Relaxed surfaces of V3Ti2CrB2C4 (Amm2)

Miller indices refer to the conventional cell with roughly a = 3.0 Å, b = 3.0 Å, c = 24.9 Å. A slab's termination, or an adsorbate's site, needn't be the most stable one. Unless it was free, the lattice is the bulk crystal's, which may come from another functional.

A (001) slab (4 B, 8 C, 2 Cr, 4 Ti and 6 V atoms), relaxed in r2SCAN with the first 12 atoms held:
24
Lattice="4.2228 0 0 -0.0157 4.2228 0 0 0 25.0408" pbc="T T F"
C -0.007 2.11 6.099
C 2.097 4.222 6.099
Ti 2.105 2.11 6.178
Ti -0.015 4.222 6.178
V -0.007 2.111 8.208
C 2.104 2.111 8.211
C -0.015 4.222 8.211
V 2.096 4.222 8.208
Cr 0 0 10.11
Cr 2.103 2.112 10.11
B 2.111 0 10.706
B -0.008 2.112 10.706
B 3.163 1.056 11.723
B 1.044 3.167 11.723
V 1.051 1.056 12.373
V 3.155 3.167 12.373
C 1.051 1.056 14.335
V 3.163 1.056 14.342
V 1.043 3.168 14.342
C 3.155 3.168 14.335
Ti 1.051 1.056 16.369
Ti 3.155 3.168 16.369
C 3.163 1.056 16.451
C 1.043 3.168 16.451

A (001) slab with F added as an adsorbate (16 B, 32 C, 8 Cr, 1 F, 16 Ti and 24 V atoms), relaxed in r2SCAN with the first 48 atoms held:
97
Lattice="8.4456 0 0 -0.0314 8.4456 0 0 0 25.0408" pbc="T T F"
C 3.164 1.054 6.09
C 7.387 1.054 6.09
C 1.045 3.166 6.09
C 5.268 3.166 6.09
C 3.149 5.277 6.09
C 7.372 5.277 6.09
C 1.029 7.389 6.09
C 5.252 7.389 6.09
Ti 1.053 1.055 6.172
Ti 5.276 1.055 6.172
Ti 3.156 3.166 6.172
Ti 7.379 3.166 6.172
Ti 1.037 5.277 6.172
Ti 5.26 5.277 6.172
Ti 3.141 7.389 6.172
Ti 7.363 7.389 6.172
C 1.052 1.055 8.205
V 3.163 1.056 8.197
C 5.275 1.055 8.205
V 7.386 1.056 8.197
V 1.044 3.167 8.197
C 3.156 3.167 8.205
V 5.267 3.167 8.197
C 7.378 3.167 8.205
C 1.036 5.278 8.205
V 3.148 5.278 8.197
C 5.259 5.278 8.205
V 7.37 5.278 8.197
V 1.028 7.39 8.197
C 3.14 7.39 8.205
V 5.251 7.39 8.197
C 7.363 7.39 8.205
V 1.051 1.056 10.168
V 5.274 1.056 10.168
V 3.155 3.167 10.168
V 7.378 3.167 10.168
V 1.036 5.279 10.168
V 5.259 5.279 10.168
V 3.139 7.39 10.168
V 7.362 7.39 10.168
B 3.163 1.056 10.83
B 7.386 1.056 10.83
B 1.044 3.167 10.83
B 5.266 3.167 10.83
B 3.147 5.279 10.83
B 7.37 5.279 10.83
B 1.028 7.39 10.83
B 5.251 7.39 10.83
B 2.109 0.001 11.842
B 6.336 0 11.842
B -0.007 2.11 11.842
B 4.215 2.11 11.848
B 2.094 4.224 11.848
B 6.32 4.223 11.848
B 4.198 6.336 11.848
B 8.421 6.336 11.842
Cr 0 0 12.416
Cr 4.223 0 12.432
Cr 2.105 2.114 12.431
Cr 6.326 2.112 12.431
Cr -0.016 4.223 12.432
Cr 4.207 4.223 12.429
Cr 2.088 6.334 12.43
Cr 6.308 6.333 12.431
C 0 0 14.342
C 4.223 0 14.324
C 2.099 2.108 14.329
V 4.216 2.101 14.328
C 6.333 2.105 14.33
C -0.016 4.223 14.324
V 2.085 4.224 14.328
C 4.207 4.223 14.324
V 6.329 4.222 14.328
C 2.081 6.341 14.33
V 4.198 6.345 14.328
C 6.314 6.338 14.329
V 2.07 0.001 14.365
V 6.375 -0.001 14.364
V -0.007 2.07 14.365
V 8.421 6.376 14.365
C 2.12 0.002 16.421
Ti 4.223 0 16.361
C -0.007 2.12 16.421
Ti 2.108 2.117 16.354
C 4.215 2.114 16.432
Ti 6.322 2.116 16.354
Ti -0.016 4.223 16.361
C 2.098 4.224 16.432
Ti 4.207 4.223 16.355
C 6.316 4.222 16.432
Ti 2.092 6.33 16.354
C 4.198 6.332 16.432
Ti 6.306 6.33 16.354
C 8.421 6.326 16.421
C 6.294 8.444 16.421
Ti 0 0 16.747
F 8.445 0 18.553

A (001) slab with F added as an adsorbate (16 B, 32 C, 8 Cr, 1 F, 16 Ti and 24 V atoms), relaxed in r2SCAN with the first 48 atoms held:
97
Lattice="8.4456 0 0 -0.0314 8.4456 0 0 0 25.0408" pbc="T T F"
C -0.007 2.11 6.099
C 4.216 2.11 6.099
C 2.097 4.222 6.099
C 6.32 4.222 6.099
C -0.023 6.333 6.099
C 4.2 6.333 6.099
C 2.081 8.445 6.099
C 6.304 8.445 6.099
Ti 2.105 2.11 6.178
Ti 6.327 2.11 6.178
Ti -0.015 4.222 6.178
Ti 4.208 4.222 6.178
Ti 2.089 6.333 6.178
Ti 6.312 6.333 6.178
Ti -0.03 8.445 6.178
Ti 4.192 8.445 6.178
C 0 0 8.211
V 2.112 0 8.208
C 4.223 0 8.211
V 6.335 0 8.208
V -0.007 2.111 8.208
C 2.104 2.111 8.211
V 4.215 2.111 8.208
C 6.327 2.111 8.211
C -0.015 4.222 8.211
V 2.096 4.222 8.208
C 4.208 4.222 8.211
V 6.319 4.222 8.208
V -0.023 6.334 8.208
C 2.088 6.334 8.211
V 4.2 6.334 8.208
C 6.311 6.334 8.211
Cr 0 0 10.11
Cr 4.223 0 10.11
Cr 2.103 2.112 10.11
Cr 6.326 2.112 10.11
Cr -0.016 4.223 10.11
Cr 4.207 4.223 10.11
Cr 2.088 6.334 10.11
Cr 6.311 6.334 10.11
B 2.111 0 10.706
B 6.334 0 10.706
B -0.008 2.112 10.706
B 4.215 2.112 10.706
B 2.096 4.223 10.706
B 6.318 4.223 10.706
B -0.024 6.334 10.706
B 4.199 6.334 10.706
B 3.161 1.058 11.717
B 7.388 1.054 11.717
B 1.045 3.165 11.717
B 5.267 3.167 11.73
B 3.147 5.279 11.73
B 7.371 5.278 11.73
B 1.026 7.392 11.717
B 5.25 7.391 11.73
V 1.052 1.056 12.368
V 5.274 1.056 12.374
V 3.157 3.17 12.375
V 7.377 3.168 12.374
V 1.036 5.279 12.374
V 5.259 5.279 12.372
V 3.14 7.389 12.374
V 7.36 7.388 12.375
C 1.052 1.056 14.334
C 5.274 1.056 14.333
C 3.15 3.162 14.336
V 5.269 3.158 14.333
C 7.386 3.159 14.338
C 1.036 5.279 14.333
V 3.138 5.281 14.334
C 5.259 5.279 14.331
V 7.379 5.276 14.333
C 3.131 7.398 14.338
V 5.248 7.399 14.334
C 7.367 7.395 14.336
V 3.133 1.056 14.388
V 7.416 1.056 14.389
V 1.044 3.137 14.389
V 1.028 7.42 14.388
C 3.174 1.057 16.425
Ti 5.274 1.056 16.379
C 7.375 1.054 16.425
C 1.045 3.178 16.425
Ti 3.163 3.175 16.359
C 5.267 3.172 16.448
Ti 7.37 3.176 16.359
Ti 1.036 5.279 16.379
C 3.152 5.279 16.448
Ti 5.259 5.279 16.368
C 7.366 5.278 16.448
C 1.027 7.379 16.425
Ti 3.148 7.382 16.359
C 5.25 7.386 16.448
Ti 7.354 7.382 16.359
Ti 1.052 1.056 16.754
F 1.052 1.056 18.558

A (001) slab (16 B, 32 C, 8 Cr, 16 Ti and 24 V atoms), relaxed in r2SCAN with the first 48 atoms held:
96
Lattice="8.4456 0 0 -0.0314 8.4456 0 0 0 25.0408" pbc="T T F"
C 3.164 1.054 6.09
C 7.387 1.054 6.09
C 1.045 3.166 6.09
C 5.268 3.166 6.09
C 3.149 5.277 6.09
C 7.372 5.277 6.09
C 1.029 7.389 6.09
C 5.252 7.389 6.09
Ti 1.053 1.055 6.172
Ti 5.276 1.055 6.172
Ti 3.156 3.166 6.172
Ti 7.379 3.166 6.172
Ti 1.037 5.277 6.172
Ti 5.26 5.277 6.172
Ti 3.141 7.389 6.172
Ti 7.363 7.389 6.172
C 1.052 1.055 8.205
V 3.163 1.056 8.197
C 5.275 1.055 8.205
V 7.386 1.056 8.197
V 1.044 3.167 8.197
C 3.156 3.167 8.205
V 5.267 3.167 8.197
C 7.378 3.167 8.205
C 1.036 5.278 8.205
V 3.148 5.278 8.197
C 5.259 5.278 8.205
V 7.37 5.278 8.197
V 1.028 7.39 8.197
C 3.14 7.39 8.205
V 5.251 7.39 8.197
C 7.363 7.39 8.205
V 1.051 1.056 10.168
V 5.274 1.056 10.168
V 3.155 3.167 10.168
V 7.378 3.167 10.168
V 1.036 5.279 10.168
V 5.259 5.279 10.168
V 3.139 7.39 10.168
V 7.362 7.39 10.168
B 3.163 1.056 10.83
B 7.386 1.056 10.83
B 1.044 3.167 10.83
B 5.266 3.167 10.83
B 3.147 5.279 10.83
B 7.37 5.279 10.83
B 1.028 7.39 10.83
B 5.251 7.39 10.83
B 2.111 0 11.845
B 6.334 0 11.845
B -0.008 2.112 11.845
B 4.215 2.112 11.845
B 2.095 4.223 11.845
B 6.318 4.223 11.845
B -0.024 6.335 11.845
B 4.199 6.334 11.845
Cr 0 0 12.432
Cr 4.223 0 12.432
Cr 2.103 2.112 12.432
Cr 6.326 2.112 12.432
Cr -0.016 4.223 12.432
Cr 4.207 4.223 12.433
Cr 2.087 6.334 12.432
Cr 6.31 6.335 12.432
C 0 0 14.331
V 2.111 0 14.334
C 4.223 0 14.33
V 6.334 0 14.334
V -0.008 2.111 14.334
C 2.103 2.111 14.331
V 4.215 2.111 14.334
C 6.327 2.111 14.33
C -0.016 4.223 14.33
V 2.095 4.223 14.334
C 4.207 4.223 14.33
V 6.319 4.223 14.334
V -0.023 6.335 14.334
C 2.088 6.334 14.33
V 4.199 6.334 14.334
C 6.311 6.334 14.33
Ti 0 0 16.361
C 2.111 0 16.441
Ti 4.223 0 16.362
C 6.334 0 16.44
C -0.008 2.111 16.441
Ti 2.103 2.111 16.362
C 4.215 2.111 16.441
Ti 6.326 2.111 16.362
Ti -0.016 4.223 16.362
C 2.096 4.223 16.441
Ti 4.207 4.223 16.362
C 6.319 4.223 16.441
C -0.023 6.334 16.441
Ti 2.088 6.334 16.362
C 4.199 6.334 16.441
Ti 6.311 6.335 16.362
